Relaxed point defects in HfP2S6 (P42/m)

Each is one defect in a periodic cell, named by the atoms that it adds and removes. Nearby atoms may have rearranged, and its site needn't be the most stable one. Unless it was free, the lattice is the bulk crystal's, which may come from another functional.

One interstitial Hf atom (Hf9P16S48, charge +1, atomic moments summing to 0.6 μB), loosely relaxed in r2SCAN+rVV10:
73
Lattice="-13.3493 0 0 0 -13.3493 0 -6.6746 -6.6746 9.5046" pbc="T T T"
S -7.709 -5.571 0.004
P -9.006 -0.275 0.004
P -2.322 -0.107 0.029
S -5.587 -8.026 0.092
P -9.038 -7.122 0.097
P -4.35 -6.417 0.077
S -12.436 -1.029 0.168
P -11.139 -6.332 0.27
Hf -13.392 -10.001 1.249
S -4.742 -11.752 1.657
S -11.467 -11.707 1.69
S -1.884 -8.221 1.726
S -11.148 -4.833 1.656
S -8.81 -1.268 1.73
S -2.051 -14.382 1.802
S -8.676 -8.196 1.758
S -4.529 -5.431 1.804
Hf -12.981 -6.435 2.205
Hf -6.715 -13.261 2.346
Hf -6.64 -6.786 2.398
Hf -13.19 -13.44 2.606
S -5.334 -2.027 2.774
S -8.008 -4.678 2.868
S -14.656 -4.616 2.901
S -11.938 -8.707 2.997
S -8.128 -11.286 3.134
S -11.785 -15.385 3.205
S -14.727 -11.335 3.156
S -5.231 -8.774 3.214
P -6.226 -15.666 4.542
P -7.027 -4.388 4.578
S -7.866 -14.478 4.696
S -5.441 -12.323 4.744
S -5.454 -5.66 4.73
S -12.105 -5.639 4.708
P -13.731 -4.429 4.675
P -12.948 -15.676 4.837
S -14.546 -14.422 4.801
S -12.024 -12.307 4.829
P -7.071 -11.118 4.842
P -12.961 -8.922 4.815
S -7.938 -7.742 4.795
P -13.608 -11.058 4.876
P -6.333 -8.991 4.884
S -14.609 -7.812 4.889
S -5.061 -15.453 6.142
S -8.146 -4.546 6.233
S -14.827 -4.672 6.339
S -11.788 -8.614 6.391
S -8.069 -11.479 6.533
S -14.686 -11.302 6.531
S -11.989 -15.463 6.576
S -5.382 -8.678 6.626
Hf -6.769 -6.542 7.03
Hf -6.639 -13.619 7.056
Hf -13.376 -6.657 7.106
Hf -13.387 -13.436 7.264
S -18.021 -18.566 7.717
S -11.37 -18.507 7.735
S -8.854 -14.871 7.704
S -15.421 -8.023 7.831
S -15.453 -14.811 7.868
S -18.027 -12.277 7.862
S -11.334 -12.012 7.916
S -8.732 -7.923 7.901
S -19.166 -15.443 9.052
S -7.947 -18.387 9.168
P -17.801 -19.528 9.447
P -8.917 -13.902 9.442
S -7.547 -12.398 9.422
S -12.31 -7.772 9.427
P -11.134 -19.47 9.474
S -14.464 -18.686 9.493

One interstitial Hf atom (Hf9P16S48, charge -1, atomic moments summing to 0.6 μB), loosely relaxed in r2SCAN+rVV10:
73
Lattice="-13.3493 0 0 0 -13.3493 0 -6.6746 -6.6746 9.5046" pbc="T T T"
P -11.055 -12.743 0.029
S -7.68 -11.981 0.011
S -5.757 -7.953 0.036
S -7.859 -5.535 0.009
P -9.125 -7.133 0.141
P -8.951 -0.213 0.111
S -12.276 -1.005 0.216
P -11.233 -6.39 0.281
Hf -13.562 -9.972 1.422
S -4.584 -11.693 1.497
S -1.993 -14.527 1.687
S -4.529 -5.414 1.704
S -11.208 -4.904 1.665
S -11.584 -11.683 1.832
S -8.707 -8.137 1.834
S -8.709 -14.484 1.869
Hf -13.126 -6.524 2.161
Hf -6.548 -13.135 2.34
S -1.618 -8.242 2.287
Hf -6.627 -6.71 2.346
Hf -13.2 -13.473 2.61
S -5.177 -1.96 2.748
S -14.752 -4.659 2.922
S -7.934 -4.574 2.9
S -11.928 -8.723 3.076
S -5.158 -8.677 3.103
S -14.863 -11.509 3.153
S -8.041 -11.239 3.184
S -11.821 -15.445 3.284
P -6.035 -15.575 4.528
S -5.212 -12.135 4.502
P -6.883 -4.284 4.576
S -7.657 -14.368 4.663
S -12.216 -5.741 4.698
S -5.332 -5.583 4.692
P -13.816 -4.505 4.687
S -14.663 -14.522 4.764
P -6.873 -11.045 4.827
P -6.187 -8.908 4.815
S -7.807 -7.667 4.766
P -13.06 -15.754 4.857
S -12.166 -12.395 4.881
P -13.752 -11.134 4.871
P -13.026 -8.99 4.873
S -14.674 -7.925 5.218
S -4.894 -15.306 6.122
S -7.966 -4.425 6.262
S -11.795 -8.724 6.418
S -14.867 -4.747 6.377
S -14.873 -11.363 6.506
S -5.179 -8.552 6.524
S -7.768 -11.356 6.574
S -12.209 -15.555 6.65
Hf -6.636 -6.475 6.978
Hf -6.768 -13.774 7.149
S -9.193 -14.413 7.164
Hf -13.37 -6.737 7.152
Hf -13.507 -13.445 7.279
S -11.259 -18.627 7.584
S -17.953 -18.509 7.756
S -8.578 -7.922 7.797
S -15.537 -14.867 7.944
S -18.124 -12.351 7.889
S -11.572 -11.91 7.881
S -15.378 -8.056 7.994
S -6.33 -15.633 8.899
S -7.864 -18.443 9.201
P -9.179 -14.22 9.209
P -11.025 -19.497 9.364
S -7.757 -12.642 9.442
S -12.244 -7.768 9.431
P -11.079 -13.077 9.456
P -8.908 -6.852 9.465

One interstitial P atom (Hf8P17S48, charge +1), loosely relaxed in r2SCAN+rVV10:
73
Lattice="-13.3493 0 0 0 -13.3493 0 -6.6746 -6.6746 9.5046" pbc="T T T"
P -4.407 -12.903 0.021
S -1.077 -12.068 0
P -2.225 -7.071 0.02
P -2.306 -0.328 0.004
S -5.651 -1.156 0.061
S -12.865 -8.912 0.863
S -11.305 -11.927 1.722
S -4.65 -11.847 1.711
S -8.537 -8.069 1.659
S -11.258 -5.736 1.673
S -4.554 -5.158 1.666
S -2.056 -1.377 1.698
S -8.729 -1.327 1.706
S -2.25 -7.964 1.827
Hf -13.341 -13.361 2.362
Hf -6.707 -13.244 2.353
Hf -6.582 -6.573 2.356
Hf -13.389 -6.817 2.538
S -11.886 -15.398 2.966
S -5.316 -15.299 3.042
S -8.145 -11.214 3.014
S -14.662 -4.643 2.984
S -8.083 -4.59 3.015
S -14.711 -11.277 3.05
S -5.243 -8.642 3.072
S -11.768 -8.701 3.363
P -12.874 -15.64 4.694
P -6.378 -15.566 4.718
S -14.491 -14.42 4.707
S -7.996 -14.341 4.744
S -5.518 -12.198 4.726
P -7.11 -10.943 4.704
S -5.429 -5.519 4.727
P -13.669 -4.387 4.711
P -7.075 -4.344 4.735
S -12.064 -12.273 4.757
P -13.722 -11.107 4.784
P -6.314 -8.859 4.752
S -14.602 -7.781 4.807
S -7.911 -7.625 4.752
S -12.102 -5.675 4.756
P -12.991 -9.011 4.93
S -11.801 -15.395 6.376
S -5.255 -15.197 6.386
S -8.174 -11.178 6.408
S -14.757 -4.598 6.389
S -8.099 -4.571 6.444
S -14.763 -11.424 6.464
S -5.302 -8.674 6.474
S -12.045 -8.748 6.669
Hf -6.811 -13.201 6.964
Hf -13.164 -13.341 7.083
Hf -6.71 -6.628 7.132
Hf -13.383 -6.616 7.175
S -17.946 -12.124 7.742
S -18.011 -18.559 7.788
S -11.336 -18.563 7.812
S -15.127 -14.798 7.77
S -8.635 -14.822 7.844
S -11.184 -11.88 7.761
S -15.42 -8.041 7.81
S -8.755 -8.019 7.79
P -18.064 -15.421 9.1
P -15.409 -13.723 9.445
P -17.567 -13.243 9.378
P -17.76 -19.592 9.498
S -14.438 -18.718 9.474
S -12.133 -14.531 9.474
P -10.958 -12.886 9.479
S -7.445 -12.333 9.466
S -14.252 -12.075 9.488
S -18.991 -7.852 9.481
P -15.659 -6.991 9.497

One interstitial P atom (Hf8P17S48, charge +3), loosely relaxed in r2SCAN+rVV10:
73
Lattice="-13.3493 0 0 0 -13.3493 0 -6.6746 -6.6746 9.5046" pbc="T T T"
S -7.761 -11.991 0.004
S -5.585 -8.043 0.001
S -1.054 -5.509 0.047
S -12.292 -1.174 0.036
P -4.335 -6.463 0.064
P -9.015 -0.221 0.059
P -13.404 -9.961 1.624
S -4.649 -11.902 1.676
S -8.693 -8.137 1.67
S -11.203 -5.294 1.686
S -2.131 -1.399 1.674
S -11.486 -11.823 1.76
S -1.869 -8.201 1.781
S -4.512 -5.452 1.776
S -8.814 -1.254 1.757
Hf -13.374 -13.571 2.294
Hf -13.314 -6.436 2.314
Hf -6.695 -13.298 2.396
Hf -6.653 -6.741 2.398
S -5.311 -15.387 2.94
S -8.023 -4.646 2.941
S -11.879 -15.432 3.016
S -14.616 -11.216 2.991
S -12.104 -8.807 2.99
S -14.817 -4.59 3.031
S -8.116 -11.285 3.103
S -5.235 -8.761 3.101
P -12.931 -15.64 4.725
P -6.278 -15.644 4.676
S -14.528 -14.387 4.664
S -5.432 -12.291 4.736
S -7.915 -7.742 4.73
S -12.161 -5.631 4.668
P -13.755 -4.375 4.737
P -7.057 -4.392 4.678
S -7.886 -14.408 4.754
P -7.057 -11.071 4.792
P -6.297 -8.969 4.791
S -5.453 -5.634 4.758
S -12.007 -12.257 4.881
P -13.612 -11.09 4.894
P -13.099 -8.933 4.898
S -14.696 -7.758 4.883
S -5.174 -15.403 6.34
S -8.163 -4.629 6.341
S -11.897 -15.428 6.426
S -14.848 -11.422 6.392
S -11.858 -8.609 6.391
S -14.787 -4.586 6.437
S -8.056 -11.371 6.51
S -5.294 -8.674 6.506
Hf -6.589 -13.406 7.041
Hf -6.745 -6.63 7.047
Hf -13.265 -13.405 7.176
Hf -13.432 -6.617 7.189
S -11.364 -18.572 7.766
S -18.103 -18.478 7.804
S -8.586 -14.915 7.807
S -15.332 -14.802 7.759
S -17.959 -11.934 7.782
S -8.743 -8.09 7.769
S -11.198 -12.054 7.884
S -15.51 -7.956 7.861
S -7.816 -18.782 9.422
S -18.877 -14.605 9.411
P -9.05 -7.051 9.45
P -11.14 -19.609 9.472
P -17.828 -19.515 9.476
P -8.865 -13.864 9.463
P -15.553 -13.774 9.469
P -17.646 -12.984 9.454
S -14.307 -12.177 9.461
S -12.39 -7.856 9.459

One interstitial P atom (Hf8P17S48, charge +5), relaxed in r2SCAN+rVV10:
73
Lattice="-13.3493 0 0 0 -13.3493 0 -6.6746 -6.6746 9.5046" pbc="T T T"
P -4.379 -12.948 0.011
P -8.985 -7.036 0.012
S -7.792 -5.379 0.019
S -12.323 -7.88 0.134
P -11.076 -6.272 0.107
S -11.592 -1.738 0.212
P -8.7 -0.249 0.21
S -5.492 -1.258 0.307
P -10.876 -13.119 0.391
S -4.533 -11.814 1.657
S -8.685 -8.102 1.691
S -2.081 -8.024 1.671
S -4.658 -5.183 1.696
S -2.046 -1.42 1.699
S -11.378 -11.889 1.794
S -11.305 -5.216 1.79
S -8.399 -1.308 1.841
Hf -6.704 -6.582 2.225
Hf -13.408 -6.602 2.342
Hf -6.161 -13.511 2.625
Hf -13.644 -13.162 2.633
S -14.765 -4.482 2.853
S -7.884 -11.544 3.001
S -5.134 -8.603 2.986
S -8.002 -4.532 3.014
S -11.954 -15.048 3.096
S -14.95 -11.093 3.075
S -12.002 -8.598 3.208
S -4.885 -15.542 3.382
P -6.399 -9.043 4.388
S -7.993 -7.852 4.647
P -13.851 -4.202 4.595
P -13.09 -15.462 4.736
S -14.756 -14.285 4.747
P -6.915 -11.223 4.708
S -14.73 -7.504 4.725
S -7.659 -14.428 4.83
S -5.175 -12.241 4.795
S -12.303 -12.103 4.799
P -13.927 -10.888 4.816
P -13.158 -8.796 4.829
S -12.196 -5.386 4.763
P -7.035 -4.388 4.757
S -5.517 -5.748 4.886
P -6.106 -15.715 4.975
S -14.989 -4.43 6.245
S -12.064 -15.271 6.436
S -7.937 -11.29 6.414
S -8.295 -4.584 6.35
S -14.993 -11.239 6.472
S -12.267 -8.57 6.628
S -5.518 -8.959 6.656
S -5.267 -15.568 6.776
Hf -7.084 -6.605 6.943
Hf -13.424 -6.321 6.863
Hf -13.436 -13.205 7.164
Hf -6.647 -13.417 7.274
P -17.518 -7.971 7.75
S -11.286 -18.638 7.764
S -15.415 -14.71 7.805
S -8.772 -14.724 7.774
S -11.366 -11.835 7.793
S -8.823 -8.186 7.768
S -17.884 -5.878 7.793
S -17.992 -11.936 7.894
S -15.443 -8.255 7.923
S -14.392 -18.656 9.168
S -7.54 -18.985 9.426
S -7.732 -12.084 9.434
S -12.325 -14.506 9.485
P -9.001 -13.672 9.468
P -11.092 -12.886 9.482
P -8.961 -7.107 9.481

One interstitial P atom (Hf8P17S48, charge -1), loosely relaxed in r2SCAN+rVV10:
73
Lattice="-13.3493 0 0 0 -13.3493 0 -6.6746 -6.6746 9.5046" pbc="T T T"
S -1.041 -11.95 0.03
S -12.323 -7.884 0.033
S -7.755 -5.488 0.019
S -1.061 -5.402 0.026
P -8.969 -7.101 0.061
P -11.061 -6.304 0.101
S -7.648 -2.387 1.398
S -2.075 -8.081 1.636
S -2.049 -1.298 1.618
S -4.727 -11.886 1.704
S -11.357 -11.816 1.69
S -4.675 -5.238 1.668
S -8.688 -8.148 1.75
S -11.315 -5.31 1.826
P -9.211 -14.479 1.914
Hf -6.701 -13.642 2.182
Hf -13.415 -13.218 2.343
Hf -13.435 -6.65 2.394
Hf -6.646 -6.725 2.414
S -12.154 -15.366 2.984
S -14.867 -4.617 3.046
S -7.935 -11.415 3.051
S -14.892 -11.26 3.091
S -12.022 -8.686 3.067
S -5.204 -8.72 3.075
S -4.89 -15.258 3.214
S -8.151 -4.823 3.168
P -13.135 -15.582 4.722
P -6.136 -15.612 4.732
S -7.758 -14.41 4.679
S -12.206 -12.249 4.712
S -14.678 -7.697 4.736
S -5.395 -5.646 4.72
P -6.983 -4.377 4.738
S -14.722 -14.336 4.784
P -6.959 -11.109 4.759
P -13.819 -11.026 4.771
P -6.255 -8.988 4.774
P -13.068 -8.921 4.762
S -7.863 -7.749 4.756
S -12.232 -5.567 4.781
P -13.856 -4.355 4.762
S -5.289 -12.202 4.995
S -12.026 -15.342 6.385
S -8.078 -11.306 6.432
S -5.255 -15.381 6.529
S -14.809 -11.27 6.503
S -12.04 -8.681 6.468
S -5.238 -8.681 6.482
S -14.877 -4.612 6.467
S -8.013 -4.542 6.454
Hf -13.436 -13.345 7.141
Hf -6.585 -13.263 7.126
Hf -6.652 -6.625 7.076
Hf -13.396 -6.612 7.173
S -8.7 -14.666 7.725
S -8.753 -7.901 7.744
S -11.365 -18.454 7.781
S -18.127 -18.372 7.76
S -15.433 -14.793 7.847
S -11.374 -11.937 7.763
S -15.468 -8.013 7.835
S -17.939 -11.887 7.938
P -17.824 -19.434 9.417
S -12.116 -7.834 9.407
S -19.001 -7.744 9.429
P -11.037 -19.478 9.481
S -14.364 -18.802 9.46
S -12.283 -14.595 9.491
P -8.968 -13.684 9.45
P -11.093 -12.957 9.472
P -15.794 -6.903 9.486
P -8.954 -6.866 9.458

One interstitial P atom (Hf8P17S48, charge -3), loosely relaxed in r2SCAN+rVV10:
73
Lattice="-13.3493 0 0 0 -13.3493 0 -6.6746 -6.6746 9.5046" pbc="T T T"
S -1.066 -12.071 0.013
P -8.988 -7.038 0.02
P -4.465 -6.387 0.047
P -11.049 -12.936 0.072
S -12.314 -1.176 0.115
S -5.591 -1.214 0.074
S -5.68 -7.988 0.186
S -11.412 -5.082 1.426
S -2.013 -8.111 1.59
S -8.699 -1.587 1.571
S -4.669 -11.885 1.662
S -4.655 -5.311 1.732
S -2.042 -1.398 1.699
S -11.278 -12.019 1.837
S -8.661 -7.94 1.809
S -11.867 -8.663 2.172
Hf -13.323 -6.673 2.154
Hf -6.72 -13.388 2.32
Hf -13.313 -13.396 2.414
Hf -6.438 -6.914 2.674
S -8.373 -11.694 2.858
S -14.59 -11.264 2.982
S -8.023 -4.817 3.043
S -14.737 -4.666 3.018
S -5.298 -2.113 2.957
S -11.933 -15.449 3.13
S -4.944 -8.747 3.306
P -10.849 -8.697 4.009
P -7.279 -10.957 4.461
S -5.648 -12.293 4.557
P -6.319 -15.661 4.661
S -7.968 -14.488 4.65
P -13.588 -11.085 4.717
S -14.298 -7.902 4.669
S -12.062 -5.714 4.65
P -13.699 -4.488 4.716
P -7.027 -4.4 4.72
P -13.02 -15.716 4.805
S -14.642 -14.489 4.771
S -12.112 -12.477 4.795
S -5.332 -5.503 4.836
S -7.578 -7.789 4.923
P -12.614 -9.069 4.972
P -5.938 -9.1 5.127
S -5.262 -15.334 6.317
S -14.786 -11.347 6.323
S -8.253 -11.348 6.268
S -14.765 -4.778 6.389
S -8.064 -4.576 6.429
S -12.062 -15.458 6.551
S -4.846 -8.163 6.64
Hf -6.74 -13.231 6.849
S -12.146 -8.99 6.932
Hf -13.51 -13.377 7.121
Hf -13.322 -6.778 7.136
Hf -6.587 -6.561 7.17
S -17.938 -11.911 7.543
S -11.28 -18.68 7.742
S -8.766 -14.685 7.69
S -11.41 -12.084 7.82
S -15.353 -8.155 7.765
S -8.631 -8.043 7.792
S -15.408 -14.916 7.92
S -18.002 -18.374 8.024
S -19.16 -14.377 9.117
P -17.788 -12.895 9.299
S -14.521 -12.082 9.262
S -14.383 -18.875 9.387
P -9.008 -13.705 9.429
P -11.045 -19.627 9.499
S -7.894 -12.02 9.477
P -15.636 -7.123 9.453
P -8.932 -7.028 9.496

One interstitial P atom (Hf8P17S48, charge +2, atomic moments summing to 0.5 μB), relaxed in r2SCAN+rVV10:
73
Lattice="-13.3493 0 0 0 -13.3493 0 -6.6746 -6.6746 9.5046" pbc="T T T"
P -4.411 -6.195 0.028
S -1.04 -5.33 0.004
P -8.935 -0.469 0.011
P -13.341 -10.01 1.613
S -4.635 -11.945 1.684
S -8.697 -8.103 1.667
S -11.241 -5.258 1.698
S -4.666 -5.207 1.747
S -8.671 -1.478 1.719
S -2.104 -1.466 1.663
S -11.244 -12.18 1.789
S -2.118 -7.862 1.773
Hf -13.326 -13.614 2.281
Hf -13.387 -6.444 2.304
Hf -6.671 -13.363 2.387
Hf -6.681 -6.668 2.387
S -8.081 -11.321 3.024
S -14.58 -11.243 2.953
S -12.088 -8.808 2.959
S -5.263 -8.709 3.021
S -11.856 -15.482 3.064
S -5.256 -15.387 3.056
S -14.83 -4.551 3.07
S -8.092 -4.643 3.059
S -14.523 -14.392 4.658
S -5.441 -12.296 4.737
P -7.053 -11.066 4.73
P -6.292 -8.962 4.725
S -7.905 -7.731 4.725
S -12.171 -5.639 4.685
P -12.931 -15.645 4.759
P -6.297 -15.635 4.756
S -7.909 -14.404 4.764
P -13.621 -11.095 4.839
P -13.073 -8.943 4.834
S -14.674 -7.76 4.805
S -5.441 -5.621 4.776
P -13.758 -4.377 4.766
P -7.055 -4.391 4.76
S -12.015 -12.266 4.853
S -14.874 -11.413 6.333
S -11.835 -8.617 6.337
S -8.094 -11.307 6.431
S -5.253 -8.718 6.426
S -11.92 -15.391 6.471
S -5.267 -15.39 6.464
S -14.775 -4.627 6.475
S -8.086 -4.636 6.467
Hf -6.671 -13.336 7.076
Hf -6.674 -6.688 7.073
Hf -13.293 -13.349 7.168
Hf -13.392 -6.66 7.166
S -8.726 -8.102 7.749
S -11.34 -18.607 7.778
S -15.353 -14.758 7.76
S -8.722 -14.701 7.838
S -17.979 -11.922 7.777
S -11.353 -11.822 7.84
S -15.358 -8.167 7.805
S -17.99 -18.658 7.854
P -17.726 -19.772 9.499
P -11.09 -19.646 9.479
S -7.699 -18.878 9.481
S -14.444 -18.836 9.488
S -19.003 -14.515 9.478
S -12.248 -14.53 9.487
P -15.606 -13.738 9.472
P -8.974 -13.598 9.492
P -17.701 -12.948 9.474
S -14.41 -12.106 9.477
S -18.974 -8.028 9.494
S -12.294 -7.923 9.47
P -9 -7.097 9.457

One interstitial S atom (Hf8P16S49, charge +2), loosely relaxed in r2SCAN+rVV10:
73
Lattice="-13.3493 0 0 0 -13.3493 0 -6.6746 -6.6746 9.5046" pbc="T T T"
P -2.243 -7.083 0.04
S -12.847 -8.827 1.271
S -4.561 -5.156 1.648
S -11.327 -11.926 1.7
S -4.688 -11.88 1.671
S -8.51 -8.097 1.689
S -11.272 -5.661 1.707
S -8.755 -1.354 1.685
S -2.093 -1.362 1.675
S -2.279 -7.898 1.895
Hf -13.377 -13.356 2.313
Hf -6.733 -13.277 2.335
Hf -6.552 -6.602 2.376
Hf -13.506 -6.559 2.562
S -11.944 -15.388 2.966
S -5.358 -15.339 2.963
S -14.774 -11.271 3.015
S -8.16 -11.26 3.049
S -8.091 -4.642 2.987
S -14.826 -4.497 3.042
S -5.245 -8.697 3.075
S -11.83 -8.633 3.22
P -12.926 -15.567 4.704
P -6.37 -15.604 4.674
S -14.543 -14.355 4.716
S -8.004 -14.391 4.735
S -5.506 -12.259 4.722
S -12.103 -12.217 4.746
P -13.795 -11.125 4.749
P -7.097 -11.002 4.727
S -12.198 -5.583 4.724
S -5.433 -5.551 4.711
P -7.083 -4.371 4.702
P -13.766 -4.285 4.75
P -6.308 -8.91 4.762
S -14.691 -7.719 4.79
S -7.9 -7.665 4.753
P -13.142 -9.004 4.855
S -5.29 -15.307 6.344
S -11.837 -15.343 6.375
S -8.135 -11.253 6.447
S -11.92 -8.632 6.374
S -14.806 -4.555 6.441
S -8.115 -4.6 6.407
S -14.801 -11.362 6.458
S -5.299 -8.702 6.482
Hf -6.813 -13.325 6.941
Hf -13.225 -13.316 7.101
Hf -6.712 -6.642 7.104
Hf -13.4 -6.572 7.159
S -11.207 -11.881 7.748
S -18.029 -18.548 7.777
S -11.35 -18.537 7.772
S -15.194 -14.805 7.794
S -17.955 -12.246 7.755
S -15.408 -8.036 7.786
S -8.767 -8.03 7.768
S -8.589 -14.929 7.942
S -18.087 -15.312 9.384
S -12.337 -7.848 9.435
P -17.775 -19.594 9.47
P -11.107 -19.584 9.473
S -14.454 -18.725 9.48
S -7.764 -18.746 9.477
S -12.147 -14.54 9.476
P -15.401 -13.751 9.487
P -17.548 -13.215 9.455
P -10.98 -12.89 9.466
S -7.457 -12.345 9.498
S -14.272 -12.089 9.469
S -19.007 -7.856 9.477
P -15.672 -7.001 9.488
P -9.004 -6.999 9.474

One interstitial S atom (Hf8P16S49, charge +4), loosely relaxed in r2SCAN+rVV10:
73
Lattice="-13.3493 0 0 0 -13.3493 0 -6.6746 -6.6746 9.5046" pbc="T T T"
S -1.154 -12.037 0.019
S -5.456 -7.969 0.001
P -8.727 -7.278 0.001
P -2.156 -7.154 0.015
P -2.352 -0.326 0.035
P -4.459 -12.93 0.054
P -11.11 -12.719 0.129
S -5.677 -1.212 0.167
S -11.827 -8.689 0.394
S -4.668 -11.832 1.725
S -8.491 -8.238 1.731
S -1.956 -8.192 1.72
S -11.223 -5.725 1.713
S -4.499 -5.277 1.666
S -2.063 -1.36 1.727
S -8.806 -1.188 1.677
S -11.416 -11.697 1.796
Hf -13.428 -13.267 2.433
Hf -6.76 -13.135 2.37
Hf -6.547 -6.661 2.352
Hf -13.449 -6.681 2.593
S -11.942 -15.301 2.952
S -5.295 -15.204 3.023
S -8.114 -4.675 2.956
S -14.731 -4.568 2.966
S -8.169 -11.151 3.105
S -5.148 -8.657 3.147
S -14.849 -11.257 3.153
S -11.87 -8.605 3.363
P -6.509 -15.604 4.59
P -12.908 -15.566 4.69
S -8.071 -14.324 4.687
S -5.423 -5.491 4.698
P -7.11 -4.401 4.658
P -13.725 -4.289 4.691
S -14.542 -14.368 4.753
S -12.138 -12.216 4.791
S -5.524 -12.203 4.767
P -7.086 -10.901 4.769
P -6.249 -8.831 4.81
S -14.699 -7.693 4.796
S -7.883 -7.638 4.792
S -12.163 -5.582 4.774
P -13.804 -11.063 4.855
P -13.097 -8.945 4.932
S -5.204 -15.24 6.127
S -14.855 -4.506 6.338
S -11.819 -15.387 6.365
S -8.096 -4.536 6.415
S -8.151 -11.134 6.481
S -14.772 -11.371 6.583
S -5.283 -8.602 6.559
S -12.12 -8.638 6.664
Hf -6.868 -13.176 6.92
Hf -13.239 -13.379 7.114
Hf -13.473 -6.492 7.09
Hf -6.808 -6.639 7.157
S -11.36 -18.616 7.822
S -18.046 -18.273 7.84
S -15.173 -14.968 7.807
S -8.557 -14.889 7.797
S -17.916 -12.459 7.756
S -11.175 -12 7.769
S -8.784 -8.018 7.813
S -15.563 -7.812 7.778
S -5.956 -16.362 8.374
S -14.387 -18.59 9.483
P -17.559 -13.359 9.502
P -10.942 -13.014 9.481
S -7.443 -12.349 9.464
S -14.324 -12.244 9.502
S -18.951 -7.68 9.493
P -15.67 -6.8 9.495

One interstitial S atom (Hf8P16S49, charge -2), loosely relaxed in r2SCAN+rVV10:
73
Lattice="-13.3493 0 0 0 -13.3493 0 -6.6746 -6.6746 9.5046" pbc="T T T"
P -4.452 -13.206 0
S -7.414 -12.276 0.001
S -12.283 -7.796 0.011
S -5.593 -7.799 0.005
P -2.248 -6.981 0.004
P -8.9 -6.864 0.002
P -11.049 -6.193 0.005
P -4.337 -6.214 0.012
S -7.654 -5.268 0.003
S -5.649 -1.488 0.007
S -4.6 -12.147 1.703
S -2.001 -8.031 1.699
S -11.313 -5.175 1.715
S -4.544 -5.181 1.715
S -2.197 -1.666 1.706
S -8.887 -1.253 1.697
S -11.648 -11.911 1.774
S -8.673 -7.836 1.754
Hf -13.341 -13.712 1.974
Hf -6.717 -13.451 2.353
Hf -13.319 -6.623 2.399
Hf -6.594 -6.543 2.406
S -14.696 -11.512 2.964
S -8.026 -11.299 2.959
S -11.952 -8.68 3.027
S -5.238 -8.678 3.017
S -11.891 -15.496 3.063
S -5.333 -15.474 3.093
S -14.757 -4.644 3.138
S -8.122 -4.614 3.12
S -5.401 -5.578 4.626
S -5.434 -12.337 4.749
P -13.719 -11.15 4.662
P -7.018 -11.078 4.675
P -13.03 -9.009 4.698
P -6.254 -8.974 4.725
S -14.619 -7.747 4.75
P -6.354 -15.672 4.815
P -12.926 -15.636 4.782
S -14.53 -14.436 4.773
S -7.946 -14.418 4.756
S -7.866 -7.771 4.79
S -12.104 -5.665 4.76
P -7.066 -4.455 4.83
P -13.685 -4.395 4.828
S -12.033 -12.222 4.925
S -14.81 -11.312 6.355
S -8.094 -11.317 6.363
S -12.022 -8.801 6.426
S -5.21 -8.812 6.43
S -5.292 -15.357 6.495
S -11.879 -15.349 6.473
S -8.081 -4.81 6.51
S -14.703 -4.618 6.538
Hf -6.656 -13.292 7.115
Hf -13.26 -13.221 7.088
Hf -13.399 -6.772 7.14
Hf -6.717 -6.996 7.398
S -18.315 -18.609 7.701
S -11.285 -18.821 7.802
S -8.689 -14.7 7.808
S -15.349 -14.503 7.754
S -17.996 -11.854 7.798
S -11.227 -11.846 7.822
S -8.873 -8.362 7.801
S -15.564 -7.927 7.801
S -7.919 -19.03 9.471
P -17.371 -18.509 9.494
S -16.33 -16.89 9.474
S -7.73 -12.025 9.5
S -19.077 -8.072 9.471
P -9.096 -7.337 9.499
P -15.728 -6.831 9.501

One interstitial S atom (Hf8P16S49, charge -4), loosely relaxed in r2SCAN+rVV10:
73
Lattice="-13.3493 0 0 0 -13.3493 0 -6.6746 -6.6746 9.5046" pbc="T T T"
S -5.517 -8.01 0.031
S -7.662 -5.571 0.023
S -0.994 -5.431 0.017
P -2.423 -0.22 0.023
P -11.037 -12.485 0.077
P -8.89 -7.165 0.122
P -10.965 -6.329 0.095
P -9.182 -0.928 0.133
S -12.372 -0.817 0.086
S -8.014 -2.439 1.021
S -11.979 -11.191 1.434
S -1.974 -8.124 1.621
S -4.576 -5.286 1.635
S -4.969 -12.017 1.718
S -2.116 -14.528 1.762
S -11.217 -5.313 1.802
S -8.61 -8.138 1.85
Hf -7.129 -13.679 2.01
S -9.624 -13.532 2.239
Hf -13.376 -13.048 2.206
Hf -13.338 -6.655 2.396
Hf -6.568 -6.69 2.48
S -12.256 -15.334 2.931
S -5.243 -15.344 2.991
S -14.814 -4.647 3.042
S -7.895 -11.279 3.135
S -11.874 -8.63 3.069
S -8.032 -4.701 3.073
S -14.986 -11.266 3.193
S -5.075 -8.626 3.236
S -12.172 -12.307 4.601
S -14.546 -7.7 4.571
P -13.124 -15.608 4.707
P -6.217 -15.569 4.702
S -7.815 -14.354 4.749
P -12.946 -8.936 4.737
S -5.374 -5.559 4.69
S -12.143 -5.549 4.689
P -13.754 -11.056 4.759
P -6.855 -11.017 4.8
S -7.809 -7.697 4.81
P -13.791 -4.392 4.766
P -6.99 -4.338 4.757
P -6.177 -8.891 4.92
S -14.74 -14.444 4.991
S -5.206 -12.137 5.047
S -11.922 -15.385 6.326
S -5.136 -15.303 6.384
S -11.842 -8.697 6.374
S -14.829 -4.68 6.446
S -8.13 -4.574 6.388
S -14.649 -11.358 6.541
S -7.966 -11.259 6.487
S -5.235 -8.565 6.662
Hf -13.402 -13.485 7.139
Hf -6.506 -13.248 7.106
Hf -13.506 -6.823 7.188
Hf -6.655 -6.51 7.29
S -15.257 -8.308 7.444
S -18.196 -18.323 7.701
S -8.602 -14.692 7.712
S -11.315 -12.058 7.729
S -11.415 -18.523 7.815
S -15.373 -14.921 7.948
S -17.803 -11.931 7.916
S -8.755 -7.981 7.874
S -14.558 -19.206 9.352
P -8.881 -13.73 9.444
S -12.228 -7.971 9.4
P -11.195 -19.578 9.491
S -7.945 -18.581 9.496
S -18.913 -14.568 9.499
P -11.018 -13.04 9.455
